Relaxed structures from a DFT study of interstitial O near the interface of amorphous SiO2 on amorphous InGaZnO4

They can include metastable forms and reference structures, such as a clean host or a free molecule. Learned potentials proposed many of the starting structures, and made any amorphous part.

A periodic cell (Ga20In20O151Si35Zn20), relaxed in r2SCAN:
246
Lattice="11 0 0 0 11 0 0 0 26.3236" pbc="T T T"
O 6.843 4.579 0.009
O 4.75 10.338 0.023
O 7.579 9.981 0.119
Si 9.258 10.087 0.085
O 6.716 1.922 0.396
O 9.718 0.546 0.453
O 4.611 3.746 0.549
O 1.48 7.504 0.471
Zn 8.834 2.17 0.605
Zn 0.432 5.785 0.569
Ga 6.27 0.186 0.699
O 2.13 2.507 0.731
O 2.081 10.424 0.814
In 5.339 5.83 0.926
O 9.519 6.03 0.979
O 6.58 7.513 1.185
O 9.907 9.035 1.175
Ga 0.733 8.738 1.844
Zn 3.034 3.845 1.971
In 8.577 7.516 1.958
O 3.587 8.065 2.097
In 1.916 0.984 2.191
O 9.091 3.231 2.193
O 1.091 4.753 2.186
O 6.159 10.825 2.486
O 4.372 5.299 2.709
Zn 4.912 9.331 2.732
Ga 10.735 3.624 2.873
O 2.363 8.296 2.91
O 10.832 7.456 3.067
O 0.712 10.253 3.145
O 6.052 2.788 3.177
O 3.578 10.787 3.295
O 0.503 2.032 3.352
O 3.185 2.443 3.409
Zn 7.907 2.458 3.465
O 8.146 8.534 3.723
Ga 5.652 4.457 3.8
Zn 3.867 6.891 3.824
O 7.077 5.627 3.929
Zn 0.85 5.963 3.862
Zn 7.472 10.299 3.901
In 5.047 1.154 4.001
Ga 2.24 9.888 4.175
O 8.6 0.834 4.264
O 5.195 8.198 4.386
O 10.416 4.538 4.508
In 10.671 0.624 4.673
In 9.964 8.184 4.819
O 2.472 6.139 4.912
Zn 6.876 7.377 4.98
Ga 2.591 2.203 5.158
O 6.205 10.882 5.292
O 1.792 0.542 5.379
O 4.813 4.575 5.449
In 8.469 4.922 5.38
O 7.323 3.161 5.592
O 2.663 9.008 5.696
O 10.592 9.849 5.78
O 4.283 1.867 5.902
O 8.636 6.938 5.901
Zn 5.084 9.315 6.024
O 0.228 6.998 6.093
O 1.908 3.557 6.246
O 10.151 1.871 6.325
Zn 10.92 3.663 6.339
Ga 3.194 4.978 6.277
In 7.955 1.247 6.38
Ga 1.929 7.523 6.504
Ga 5.681 3.522 6.752
O 6.268 7.936 7.007
O 9.493 4.763 7.304
In 2.033 10.479 7.261
O 3.043 6.383 7.437
Ga 10.036 6.625 7.506
O 8.198 10.514 7.508
O 6.162 1.835 7.618
O 4.271 10.145 7.587
Ga 4.535 0.97 7.661
O 6.627 4.914 7.683
Zn 10.072 9.834 7.66
O 4.035 3.902 7.899
Ga 7.563 8.837 7.939
O 2.772 1.268 8.192
O 1.6 8.614 8.173
O 9.264 8.127 8.305
Zn 10.398 1.665 8.352
Zn 5.716 6.606 8.411
O 0.359 0.002 8.469
O 8.522 2.219 8.462
Ga 2.431 3.037 8.457
Ga 7.999 4.027 8.611
O 0.595 3.259 8.741
O 0.393 6.157 8.776
Ga 6.853 1.461 9.417
In 2.312 6.963 9.397
O 4.374 7.631 9.502
O 6.871 9.082 9.643
O 5.061 0.711 9.689
Ga 10.802 4.679 9.658
Zn 4.872 4.106 9.846
In 4.788 9.61 9.763
O 6.654 3.294 9.933
O 8.968 4.914 9.934
Zn 0.95 9.648 9.983
O 3.16 3.038 10.249
O 6.29 6.094 10.439
O 3.498 5.557 10.58
O 2.863 10.122 10.742
O 10.336 10.335 10.847
O 7.694 0.694 10.868
In 8.391 9.627 10.937
In 3.165 1.128 10.973
O 1.405 8.007 11.086
Ga 7.942 5.846 11.226
O 0.555 4.976 11.323
Ga 4.785 6.732 11.329
O 9.782 2.53 11.408
Zn 2.383 4.269 11.532
O 8.972 7.306 11.668
Ga 10.589 0.907 11.811
In 7.75 2.66 11.819
O 1.287 1.611 11.952
O 4.773 8.504 12.045
In 0.153 6.914 12.342
O 5.716 2.511 12.352
Zn 10.585 3.843 12.606
O 7.621 4.646 12.592
In 2.703 8.941 12.727
O 7.592 9.473 12.856
O 3.61 1.109 13.055
O 4.576 5.723 13.081
O 9.932 0.069 13.391
O 2.195 6.871 13.389
Si 5.114 1.537 13.538
O 2.462 4.171 13.462
Ga 5.762 9.198 13.534
O 10.24 5.508 13.634
Zn 8.522 7.887 13.566
O 5.936 0.134 13.651
Zn 7.915 0.211 13.729
O 10.419 8.402 13.683
O 1.375 10.181 13.753
In 5.964 4.22 13.897
Si 3.121 5.628 13.897
In 1.904 2.028 13.982
O 8.219 2.107 14.004
O 10.861 2.693 14.137
Si 10.838 9.901 14.13
O 6.63 7.745 14.399
O 4.075 9.219 14.507
O 5.103 2.532 14.785
Si 9.468 2.557 14.967
Si 9.76 5.461 15.178
O 8.652 6.655 15.397
O 9.089 4.036 15.525
O 6.362 5.29 15.544
O 3.421 5.655 15.487
Si 6.996 6.727 15.623
O 10.355 10.038 15.689
O 2.102 2.02 15.962
O 0.038 5.696 16.121
Si 4.046 9.696 16.075
O 9.718 1.558 16.209
O 5.368 10.607 16.265
O 2.731 10.518 16.503
O 7.885 10.778 16.453
Si 9.492 0.016 16.64
Si 3.585 5.123 17.015
O 6.652 7.404 17.047
Si 2.459 1.006 17.133
O 4.384 3.743 17.062
O 4.221 8.464 17.093
Si 6.5 0.194 17.233
O 6.305 1.792 17.393
O 2.085 4.957 17.628
Si 0.569 5.518 17.625
Si 4.951 2.53 17.935
Si 5.258 7.503 17.874
O 3.777 1.417 18.003
O 4.449 6.115 17.969
O 1.251 0.944 18.209
O 9.911 10.765 18.17
O 0.548 7.005 18.274
O 10.575 4.553 18.473
O 6.452 10.534 18.712
Si 10.901 0.72 19.037
O 10.048 2.078 19.272
O 5.728 8.081 19.324
O 5.34 3.094 19.412
O 2.583 8.112 19.594
Si 10.321 3.588 19.746
Si 1.136 7.389 19.714
Si 5.854 9.611 19.891
O 4.326 9.969 20.317
O 3.103 4.016 20.421
O 0.253 0.046 20.453
O 0.146 8.408 20.486
O 1.322 6.035 20.567
O 0.637 3.516 20.668
Si 4.684 3.854 20.66
O 9.101 4.137 20.687
O 5.245 5.366 20.861
Si 3.313 8.835 20.856
Si 1.755 4.576 21.083
O 6.714 9.789 21.239
Si 0.588 9.736 21.32
O 4.029 7.668 21.741
O 2.161 9.595 21.697
O 4.934 3.011 22.016
Si 4.985 6.407 22.072
Si 8.802 3.977 22.27
O 6.451 6.955 22.433
O 7.515 3.043 22.508
O 1.889 4.699 22.681
O 10.806 9.821 22.709
O 8.874 8.043 22.848
Si 6.732 10.371 22.771
O 6.056 0.84 22.87
Si 6.088 2.439 22.986
O 10.132 3.421 22.999
O 8.516 5.414 23.033
O 8.313 10.611 23.098
Si 7.825 6.89 23.233
O 4.329 5.56 23.318
Si 9.415 9.48 23.407
O 6.063 9.362 23.814
Si 2.88 5.061 23.891
O 5.768 2.912 24.507
Si 10.536 3.431 24.573
O 2.295 6.345 24.706
O 0.702 2.343 24.829
O 2.929 3.699 24.788
O 7.553 6.938 24.842
O 9.692 9.434 24.991
O 2.956 0.922 25.13
O 2.829 9.086 25.081
O 10.87 4.92 25.17
O 9.096 3.163 25.317
Si 2.215 2.369 25.433
In 8.673 5.267 25.623
In 6.13 8.457 25.623
Si 2.725 7.569 25.695
Si 3.139 10.475 25.902
O 4.318 7.204 26.012
Si 5.929 3.234 26.084

A periodic cell (Ga20In20O151Si35Zn20, charge +1, net moment 1 μB), relaxed in HSE06:
246
Lattice="11 0 0 0 11 0 0 0 26.3236" pbc="T T T"
O 7.569 9.944 0.102
Si 9.243 10.06 0.067
O 6.711 1.913 0.386
O 9.696 0.511 0.452
O 1.465 7.512 0.462
Zn 8.834 2.148 0.56
O 4.631 3.744 0.552
Zn 0.393 5.767 0.583
Ga 6.27 0.17 0.661
O 2.16 2.486 0.704
O 2.111 10.467 0.746
In 5.33 5.802 0.871
O 9.472 6.055 0.967
O 6.513 7.515 1.15
O 9.873 9.011 1.18
O 3.57 8.413 1.834
Ga 0.673 8.673 1.823
In 8.478 7.531 1.885
Zn 3.035 3.81 1.951
In 1.931 0.95 2.143
O 9.08 3.184 2.176
O 1.06 4.69 2.18
O 6.196 10.844 2.457
O 4.361 5.351 2.69
O 2.659 8.123 2.725
Ga 10.722 3.542 2.857
Zn 5.055 9.325 2.851
O 10.954 7.419 3.076
O 0.843 10.119 3.083
O 6.013 2.784 3.202
O 0.454 1.91 3.28
O 3.6 10.724 3.319
O 3.142 2.393 3.398
Zn 7.873 2.445 3.435
O 8.161 8.525 3.675
Ga 5.625 4.462 3.794
O 7.068 5.591 3.929
Zn 0.823 5.85 3.889
Zn 7.505 10.308 3.919
In 5.04 1.132 3.991
Zn 3.862 6.811 3.972
O 8.576 0.859 4.316
Ga 2.231 9.998 4.289
O 5.191 8.108 4.355
O 10.405 4.453 4.499
In 10.641 0.64 4.701
In 9.977 8.138 4.762
O 2.426 6.089 4.948
Zn 6.901 7.35 4.974
Ga 2.607 2.193 5.171
O 6.125 10.786 5.221
O 1.78 0.531 5.403
O 4.783 4.573 5.447
In 8.48 4.9 5.358
O 7.313 3.17 5.612
O 2.685 8.952 5.668
O 10.63 9.818 5.675
O 8.647 6.914 5.835
O 4.291 1.848 5.883
Zn 5.073 9.283 6.038
O 0.21 6.989 6.083
O 1.891 3.539 6.216
Ga 3.174 4.942 6.332
In 7.993 1.311 6.434
O 10.166 1.853 6.357
Zn 10.916 3.652 6.395
Ga 1.902 7.504 6.52
Ga 5.681 3.534 6.75
O 6.282 7.945 7.005
O 9.472 4.771 7.288
In 2.049 10.454 7.317
O 3.026 6.376 7.449
O 8.235 10.491 7.37
Ga 10.033 6.613 7.5
O 6.147 1.834 7.617
Zn 10.095 9.802 7.566
O 4.247 10.147 7.593
Ga 4.52 0.971 7.657
O 6.598 4.913 7.702
O 3.997 3.876 7.894
Ga 7.57 8.872 7.927
O 2.752 1.272 8.138
O 1.587 8.594 8.147
O 9.257 8.124 8.245
Zn 10.387 1.64 8.409
Zn 5.734 6.639 8.441
O 8.505 2.231 8.465
Ga 2.412 3.011 8.501
O 0.339 10.958 8.463
Ga 7.976 4.037 8.627
O 0.578 3.262 8.738
O 0.397 6.149 8.762
Ga 6.783 1.506 9.442
In 2.308 6.978 9.407
O 4.362 7.659 9.514
O 6.881 9.175 9.616
O 5.016 0.726 9.684
Ga 10.797 4.692 9.668
In 4.774 9.629 9.784
O 6.63 3.322 9.94
Zn 4.84 4.102 9.852
O 8.965 4.919 9.926
Zn 0.91 9.666 10.044
O 3.134 3.017 10.269
O 6.311 6.162 10.444
O 3.516 5.561 10.566
O 2.853 10.142 10.759
O 7.656 0.742 10.852
O 10.302 10.398 10.872
In 8.353 9.724 10.966
In 3.159 1.132 11.058
O 1.391 8.005 11.085
Ga 7.95 5.851 11.233
O 0.549 4.987 11.326
Ga 4.791 6.745 11.338
O 9.777 2.526 11.446
Zn 2.381 4.298 11.537
O 8.986 7.292 11.686
Ga 10.595 0.925 11.901
In 7.752 2.649 11.859
O 1.294 1.618 12.016
O 4.765 8.517 12.057
O 5.72 2.506 12.354
In 0.138 6.925 12.359
Zn 10.576 3.858 12.626
O 7.606 4.639 12.576
In 2.706 8.926 12.758
O 7.587 9.501 12.868
O 3.617 1.147 13.108
O 4.579 5.732 13.076
O 9.931 0.055 13.445
O 2.205 6.874 13.38
O 2.475 4.189 13.465
Si 5.134 1.557 13.56
Zn 8.518 7.9 13.561
Ga 5.761 9.21 13.551
O 5.939 0.148 13.678
O 10.247 5.514 13.653
O 10.414 8.396 13.706
O 1.371 10.144 13.756
Zn 7.913 0.197 13.875
In 5.975 4.247 13.904
Si 3.133 5.642 13.905
In 1.923 2.093 14.03
O 8.241 2.109 14.024
O 10.869 2.701 14.15
Si 10.844 9.884 14.166
O 6.648 7.768 14.412
O 4.083 9.229 14.52
O 5.145 2.567 14.789
Si 9.484 2.565 14.988
Si 9.768 5.471 15.197
O 8.659 6.66 15.405
O 9.106 4.043 15.541
O 6.37 5.316 15.536
O 3.431 5.66 15.488
Si 7.011 6.745 15.633
O 10.368 10.028 15.724
O 2.097 2.016 15.997
O 0.042 5.716 16.135
Si 4.057 9.702 16.089
O 9.742 1.558 16.218
O 5.381 10.607 16.275
O 7.894 10.809 16.431
O 2.747 10.524 16.517
Si 9.506 0.023 16.658
Si 3.591 5.133 17.019
O 4.377 3.747 17.07
O 6.665 7.414 17.055
O 4.235 8.466 17.094
Si 6.509 0.205 17.238
Si 2.461 1.001 17.161
O 6.299 1.797 17.402
O 2.09 4.982 17.626
Si 0.575 5.539 17.636
Si 4.948 2.537 17.944
Si 5.27 7.509 17.877
O 3.778 1.424 18.021
O 4.462 6.123 17.963
O 1.255 0.916 18.232
O 9.897 10.779 18.191
O 0.555 7.022 18.286
O 10.58 4.572 18.477
O 6.481 10.534 18.707
Si 10.898 0.724 19.055
O 10.062 2.092 19.27
O 5.739 8.09 19.322
O 5.342 3.106 19.414
O 2.591 8.139 19.596
Si 10.319 3.602 19.741
Si 1.154 7.402 19.721
Si 5.873 9.617 19.884
O 4.351 9.982 20.317
O 3.098 3.99 20.435
O 0.233 0.051 20.474
O 0.165 8.41 20.505
O 1.36 6.045 20.56
O 0.626 3.538 20.67
Si 4.68 3.854 20.662
O 9.094 4.142 20.681
O 5.216 5.372 20.86
Si 3.324 8.861 20.851
Si 1.757 4.58 21.078
O 6.741 9.798 21.225
Si 0.599 9.743 21.328
O 4.034 7.692 21.737
O 2.175 9.627 21.69
O 4.952 3.014 22.014
Si 4.972 6.42 22.06
Si 8.804 3.98 22.262
O 6.446 6.945 22.424
O 7.528 3.042 22.515
O 1.879 4.703 22.676
O 10.82 9.805 22.723
O 8.875 8.031 22.846
Si 6.749 10.37 22.754
O 6.08 0.838 22.862
Si 6.1 2.435 22.975
O 10.136 3.437 22.993
O 8.51 5.41 23.038
O 8.324 10.594 23.109
Si 7.818 6.885 23.219
O 4.31 5.59 23.314
Si 9.425 9.461 23.402
O 6.061 9.362 23.786
Si 2.865 5.083 23.875
O 5.769 2.897 24.499
Si 10.538 3.445 24.56
O 2.259 6.365 24.681
O 0.706 2.367 24.825
O 2.926 3.733 24.792
O 7.536 6.934 24.829
O 2.823 9.095 25.045
O 9.697 9.401 24.991
O 2.97 0.947 25.063
O 10.85 4.932 25.174
O 9.103 3.174 25.306
Si 2.226 2.381 25.402
In 8.668 5.27 25.593
In 6.097 8.449 25.571
Si 2.696 7.585 25.656
Si 3.153 10.501 25.833
O 4.274 7.191 26.012
Si 5.938 3.222 26.066
O 6.845 4.573 26.309
O 4.759 10.347 26.282

A periodic cell (Ga20In20O151Si35Zn20), relaxed in HSE06:
246
Lattice="11 0 0 0 11 0 0 0 26.3236" pbc="T T T"
O 6.842 4.575 0.001
O 7.568 9.975 0.118
Si 9.244 10.08 0.06
O 9.704 0.54 0.4
O 6.704 1.918 0.394
O 4.615 3.751 0.53
O 1.477 7.521 0.473
Zn 8.836 2.168 0.564
Zn 0.418 5.803 0.559
Ga 6.254 0.18 0.689
O 2.132 2.501 0.715
O 2.095 10.447 0.807
In 5.34 5.82 0.91
O 9.504 6.046 0.971
O 6.6 7.481 1.14
O 9.898 9.045 1.158
Ga 0.718 8.749 1.846
In 8.574 7.539 1.933
Zn 3.037 3.833 1.96
In 1.906 0.988 2.183
O 9.098 3.21 2.169
O 1.075 4.752 2.176
O 3.543 8.057 2.162
O 6.134 10.817 2.473
O 4.394 5.29 2.697
Zn 4.87 9.343 2.765
Ga 10.729 3.621 2.864
O 2.331 8.326 2.91
O 10.818 7.466 3.059
O 0.7 10.273 3.124
O 6.04 2.774 3.205
O 0.489 2.027 3.339
O 3.556 10.793 3.317
O 3.165 2.433 3.398
Zn 7.9 2.449 3.426
O 8.141 8.537 3.698
Ga 5.644 4.444 3.814
Zn 0.847 5.967 3.842
Zn 3.875 6.872 3.827
O 7.065 5.604 3.945
Zn 7.461 10.307 3.888
In 5.031 1.147 4.004
Ga 2.204 9.9 4.182
O 8.584 0.845 4.264
O 5.192 8.191 4.397
O 10.398 4.535 4.493
In 10.652 0.634 4.661
In 9.946 8.172 4.803
O 2.464 6.146 4.908
Zn 6.878 7.372 4.961
Ga 2.572 2.193 5.147
O 6.191 10.884 5.278
O 1.759 0.543 5.379
In 8.471 4.923 5.373
O 4.792 4.567 5.456
O 7.314 3.184 5.617
O 2.629 9.02 5.7
O 10.564 9.848 5.728
O 4.257 1.848 5.883
O 8.629 6.933 5.875
Zn 5.097 9.319 6.03
O 0.216 7.017 6.092
O 1.893 3.56 6.21
O 10.133 1.875 6.314
Zn 10.91 3.665 6.325
Ga 3.168 4.973 6.275
In 7.945 1.271 6.374
Ga 1.916 7.529 6.506
Ga 5.679 3.546 6.764
O 6.278 7.955 7.025
O 9.484 4.78 7.297
In 2.021 10.481 7.261
O 3.006 6.373 7.438
Ga 10.035 6.632 7.503
O 8.196 10.531 7.471
Ga 4.513 0.981 7.636
O 6.134 1.85 7.611
Zn 10.065 9.841 7.608
O 4.261 10.156 7.582
O 6.606 4.92 7.713
O 4.004 3.889 7.897
Ga 7.567 8.868 7.94
O 2.754 1.268 8.162
O 1.609 8.622 8.182
Zn 10.382 1.667 8.342
O 9.259 8.139 8.273
Zn 5.745 6.638 8.439
O 8.499 2.23 8.45
Ga 2.418 3.021 8.476
O 0.341 10.993 8.455
Ga 7.991 4.032 8.611
O 0.588 3.267 8.735
O 0.386 6.171 8.782
Ga 6.813 1.49 9.41
In 2.313 6.973 9.396
O 4.368 7.648 9.514
O 6.87 9.133 9.636
O 5.037 0.72 9.682
Ga 10.804 4.69 9.655
In 4.769 9.627 9.733
Zn 4.847 4.092 9.832
O 6.64 3.308 9.939
O 8.97 4.897 9.935
Zn 0.937 9.645 9.993
O 3.14 3.017 10.261
O 6.316 6.145 10.45
O 3.516 5.559 10.568
O 7.674 0.729 10.842
O 2.871 10.128 10.756
In 8.365 9.705 10.934
O 10.323 10.354 10.859
In 3.176 1.123 11.021
O 1.407 7.995 11.095
Ga 7.956 5.838 11.229
O 0.554 4.972 11.322
Ga 4.794 6.737 11.33
O 9.789 2.504 11.444
Zn 2.388 4.289 11.529
O 8.999 7.272 11.686
In 7.76 2.652 11.822
Ga 10.609 0.897 11.861
O 1.306 1.589 12
O 4.764 8.489 12.073
In 0.148 6.907 12.348
O 5.742 2.499 12.363
Zn 10.59 3.836 12.617
O 7.621 4.629 12.58
In 2.709 8.914 12.737
O 7.59 9.484 12.84
O 3.632 1.138 13.085
O 4.586 5.71 13.079
O 9.948 0.04 13.422
O 2.211 6.857 13.387
O 2.479 4.171 13.461
Zn 8.527 7.894 13.547
Ga 5.768 9.196 13.542
Si 5.143 1.542 13.555
O 10.26 5.494 13.649
O 5.949 0.133 13.676
O 10.422 8.38 13.703
Zn 7.928 0.198 13.786
O 1.385 10.126 13.767
In 5.984 4.227 13.895
Si 3.138 5.623 13.9
In 1.932 2.064 14.007
O 8.252 2.095 14.012
O 10.883 2.687 14.152
Si 10.852 9.87 14.155
O 6.672 7.77 14.422
O 4.096 9.222 14.523
O 5.148 2.548 14.789
Si 9.492 2.545 14.978
Si 9.778 5.449 15.189
O 8.674 6.639 15.41
O 9.114 4.022 15.538
O 6.376 5.308 15.526
O 3.435 5.644 15.488
Si 7.027 6.731 15.63
O 10.362 10.015 15.711
O 2.117 1.992 15.977
O 0.054 5.689 16.13
Si 4.072 9.691 16.088
O 9.743 1.541 16.213
O 5.386 10.607 16.287
O 2.757 10.502 16.526
O 7.899 10.787 16.471
Si 9.509 0.006 16.655
Si 3.601 5.124 17.017
Si 2.476 0.987 17.15
O 4.386 3.738 17.072
O 6.683 7.391 17.06
O 4.255 8.454 17.093
Si 6.513 0.196 17.254
O 6.311 1.791 17.417
O 2.102 4.976 17.633
Si 0.583 5.521 17.631
Si 4.955 2.528 17.948
Si 5.287 7.495 17.876
O 3.788 1.414 18.016
O 4.474 6.112 17.962
O 1.272 0.914 18.225
O 9.926 10.758 18.183
O 0.545 7.006 18.28
O 10.596 4.548 18.474
O 6.469 10.533 18.727
Si 10.919 0.709 19.046
O 10.079 2.072 19.265
O 5.748 8.078 19.323
O 5.333 3.096 19.422
O 2.578 8.118 19.591
Si 10.332 3.582 19.74
Si 1.137 7.39 19.716
Si 5.862 9.604 19.893
O 4.333 9.958 20.311
O 0.255 0.04 20.467
O 3.098 4.005 20.452
O 0.152 8.405 20.494
O 1.333 6.035 20.559
O 0.634 3.526 20.679
Si 4.68 3.847 20.673
O 9.095 4.114 20.662
Si 3.314 8.833 20.849
O 5.236 5.358 20.868
Si 1.751 4.582 21.094
O 6.714 9.785 21.242
Si 0.596 9.729 21.327
O 4.023 7.663 21.73
O 2.168 9.596 21.694
O 4.944 3 22.02
Si 4.976 6.405 22.069
Si 8.799 3.971 22.245
O 6.437 6.957 22.428
O 7.522 3.031 22.496
O 1.873 4.728 22.689
O 10.815 9.803 22.717
O 8.868 8.037 22.82
Si 6.744 10.367 22.768
O 6.069 0.833 22.873
Si 6.1 2.43 22.982
O 10.127 3.43 22.983
O 8.507 5.414 22.976
O 8.325 10.605 23.078
Si 7.824 6.88 23.202
O 4.316 5.569 23.315
Si 9.413 9.464 23.391
O 6.086 9.363 23.819
Si 2.872 5.07 23.894
O 5.783 2.905 24.5
Si 10.528 3.457 24.554
O 2.303 6.344 24.73
O 0.689 2.37 24.825
O 2.922 3.7 24.775
O 7.561 6.919 24.811
O 9.664 9.403 24.977
O 2.933 0.926 25.104
O 2.821 9.092 25.081
O 10.848 4.943 25.152
O 9.09 3.191 25.298
Si 2.204 2.372 25.419
In 8.665 5.278 25.625
In 6.141 8.442 25.607
Si 2.724 7.581 25.704
Si 3.134 10.488 25.887
O 4.313 7.221 26.037
Si 5.932 3.231 26.074
O 4.742 10.353 26.321

A periodic cell (Ga20In20O151Si35Zn20), relaxed in HSE06:
246
Lattice="11 0 0 0 11 0 0 0 26.3236" pbc="T T T"
O 7.671 9.988 0.062
Si 9.349 10.073 0.09
O 6.818 1.9 0.352
O 9.805 0.528 0.478
O 4.67 3.614 0.529
O 1.545 7.489 0.484
Zn 8.906 2.144 0.604
Zn 0.44 5.775 0.576
Ga 6.376 0.17 0.716
O 2.134 2.532 0.747
In 5.245 5.66 0.794
O 2.204 10.487 0.804
O 9.522 6.029 0.946
O 10.009 9.016 1.168
O 5.976 8.358 1.317
O 6.664 7.109 1.524
Ga 0.891 8.665 1.948
In 8.79 7.526 2.039
Zn 2.931 3.845 2.059
In 1.923 0.971 2.208
O 9.058 3.215 2.202
O 1.031 4.747 2.226
O 6.201 10.935 2.496
O 4.29 5.334 2.645
Zn 4.912 9.316 2.747
Ga 10.689 3.593 2.898
O 2.544 8.315 2.887
O 10.822 7.44 3.113
O 0.777 10.24 3.129
O 6.011 2.836 3.212
O 0.464 1.997 3.318
O 3.634 10.769 3.291
O 3.145 2.422 3.436
Zn 7.865 2.458 3.483
Zn 3.654 6.949 3.72
O 8.167 8.55 3.726
Ga 5.573 4.509 3.79
Zn 7.472 10.323 3.901
In 5.054 1.161 3.991
O 7.04 5.587 4.003
Zn 0.769 5.909 3.965
Ga 2.313 9.761 4.108
O 8.611 0.844 4.302
O 5.122 8.136 4.315
O 10.357 4.5 4.535
In 10.699 0.609 4.679
O 2.421 6.108 4.947
Zn 6.837 7.364 4.918
In 9.942 8.19 4.877
Ga 2.601 2.179 5.199
O 6.154 10.835 5.266
O 1.801 0.534 5.375
In 8.416 4.912 5.438
O 4.769 4.558 5.451
O 7.316 3.129 5.625
O 2.664 8.999 5.717
O 10.621 9.844 5.782
O 4.309 1.875 5.902
O 8.615 6.932 5.894
Zn 5.042 9.288 5.988
O 0.213 6.996 6.112
O 10.166 1.842 6.346
O 1.896 3.542 6.255
Ga 3.171 4.967 6.295
In 7.985 1.255 6.404
Zn 10.902 3.64 6.359
Ga 1.921 7.516 6.523
Ga 5.655 3.486 6.73
O 6.246 7.933 6.983
In 2.003 10.469 7.237
O 9.477 4.764 7.319
O 8.206 10.487 7.446
O 3.018 6.366 7.459
Ga 10.024 6.615 7.523
Ga 4.52 0.949 7.645
O 6.149 1.804 7.631
O 4.257 10.132 7.587
O 6.604 4.883 7.676
Zn 10.066 9.823 7.658
O 4.013 3.875 7.905
Ga 7.543 8.838 7.909
O 2.756 1.256 8.141
O 1.598 8.609 8.178
O 9.236 8.118 8.287
Zn 10.392 1.653 8.376
Zn 5.704 6.606 8.396
O 8.505 2.211 8.467
Ga 2.414 3.007 8.461
O 0.351 10.979 8.485
Ga 7.97 4.009 8.62
O 0.583 3.256 8.75
O 0.376 6.157 8.793
Ga 6.796 1.47 9.425
In 2.298 6.966 9.406
O 4.36 7.63 9.512
O 6.854 9.126 9.607
O 5.017 0.704 9.701
Ga 10.788 4.675 9.662
In 4.753 9.611 9.724
Zn 4.833 4.078 9.827
O 6.628 3.294 9.94
O 8.954 4.88 9.939
Zn 0.935 9.648 10.005
O 3.125 3.003 10.256
O 6.301 6.124 10.434
O 3.499 5.548 10.569
O 2.859 10.114 10.764
O 7.662 0.713 10.851
In 8.346 9.68 10.919
O 10.302 10.338 10.867
In 3.166 1.111 11.018
O 1.388 7.99 11.097
Ga 7.939 5.83 11.222
O 0.537 4.966 11.328
Ga 4.784 6.727 11.317
O 9.777 2.493 11.446
Zn 2.37 4.275 11.52
O 8.98 7.267 11.682
In 7.75 2.647 11.821
Ga 10.589 0.882 11.865
O 1.29 1.569 11.998
O 4.751 8.476 12.069
O 5.729 2.494 12.358
In 0.131 6.904 12.352
Zn 10.572 3.833 12.617
O 7.607 4.625 12.578
In 2.695 8.908 12.735
O 7.573 9.474 12.828
O 3.619 1.133 13.082
O 4.572 5.703 13.074
O 9.935 0.034 13.435
O 2.194 6.852 13.382
Si 5.131 1.536 13.55
O 2.465 4.163 13.453
Zn 8.508 7.891 13.544
Ga 5.75 9.192 13.533
O 5.936 0.126 13.666
O 10.244 5.494 13.653
O 10.402 8.374 13.715
Zn 7.915 0.19 13.77
O 1.371 10.114 13.773
In 5.967 4.221 13.887
Si 3.122 5.616 13.89
In 1.916 2.06 13.997
O 8.238 2.09 14.007
O 10.869 2.687 14.15
Si 10.839 9.863 14.166
O 6.649 7.766 14.415
O 4.073 9.228 14.517
O 5.141 2.539 14.785
Si 9.475 2.546 14.972
Si 9.756 5.45 15.191
O 8.65 6.638 15.408
O 9.093 4.022 15.534
O 6.355 5.302 15.519
O 3.41 5.641 15.48
Si 7.003 6.727 15.621
O 10.363 10.02 15.727
O 2.121 2.006 15.965
O 0.024 5.694 16.141
Si 4.047 9.701 16.081
O 9.73 1.55 16.212
O 5.366 10.615 16.268
O 7.89 10.789 16.448
O 2.739 10.516 16.538
Si 9.498 0.017 16.654
Si 3.577 5.116 17.005
O 6.654 7.385 17.049
Si 2.46 1.01 17.149
O 4.379 3.741 17.057
O 4.233 8.463 17.085
Si 6.503 0.198 17.227
O 6.3 1.791 17.402
O 2.079 4.946 17.62
Si 0.573 5.527 17.634
Si 4.949 2.534 17.934
Si 5.257 7.493 17.862
O 3.772 1.429 18.022
O 4.436 6.115 17.952
O 1.239 0.972 18.21
O 9.898 10.803 18.193
O 0.595 7.019 18.266
O 10.571 4.593 18.505
O 6.465 10.523 18.693
Si 10.895 0.759 19.048
O 10.046 2.118 19.305
O 5.73 8.069 19.308
O 5.348 3.118 19.399
O 2.622 8.133 19.599
Si 1.178 7.408 19.704
Si 10.314 3.63 19.776
Si 5.893 9.592 19.869
O 3.105 4.018 20.407
O 4.388 9.968 20.354
O 0.263 0.073 20.455
O 0.182 8.431 20.457
Si 4.685 3.869 20.644
O 1.357 6.06 20.565
O 0.636 3.55 20.684
O 9.112 4.207 20.73
O 5.232 5.382 20.856
Si 3.344 8.852 20.864
Si 1.77 4.595 21.074
O 6.818 9.757 21.174
Si 0.611 9.754 21.298
O 2.183 9.626 21.679
O 4.037 7.679 21.754
O 4.948 3.027 21.994
Si 4.99 6.416 22.071
Si 8.805 4.026 22.31
O 6.461 6.946 22.433
O 7.524 3.086 22.513
O 6.12 0.842 22.705
O 1.915 4.704 22.669
O 10.819 9.803 22.679
Si 6.781 10.372 22.685
Si 6.106 2.424 22.929
O 8.88 8.03 22.916
O 10.138 3.468 23.018
O 8.336 10.589 23.114
O 8.488 5.431 23.152
O 4.344 5.578 23.324
Si 7.79 6.921 23.301
Si 9.453 9.474 23.423
O 6.027 9.393 23.695
Si 2.878 5.113 23.877
O 5.761 2.784 24.468
Si 10.572 3.478 24.582
O 2.287 6.441 24.61
O 0.742 2.399 24.822
O 2.925 3.801 24.842
O 7.459 7.013 24.902
O 9.798 9.452 24.988
O 2.984 0.996 25.102
O 2.9 9.126 25.09
O 10.896 4.969 25.158
O 9.156 3.198 25.351
Si 2.242 2.429 25.452
In 6.026 8.594 25.522
In 8.666 5.282 25.608
Si 2.725 7.598 25.659
Si 3.202 10.555 25.871
Si 5.978 3.15 26.023
O 4.282 7.176 26.053
O 6.816 4.56 26.179
O 4.826 10.436 26.253
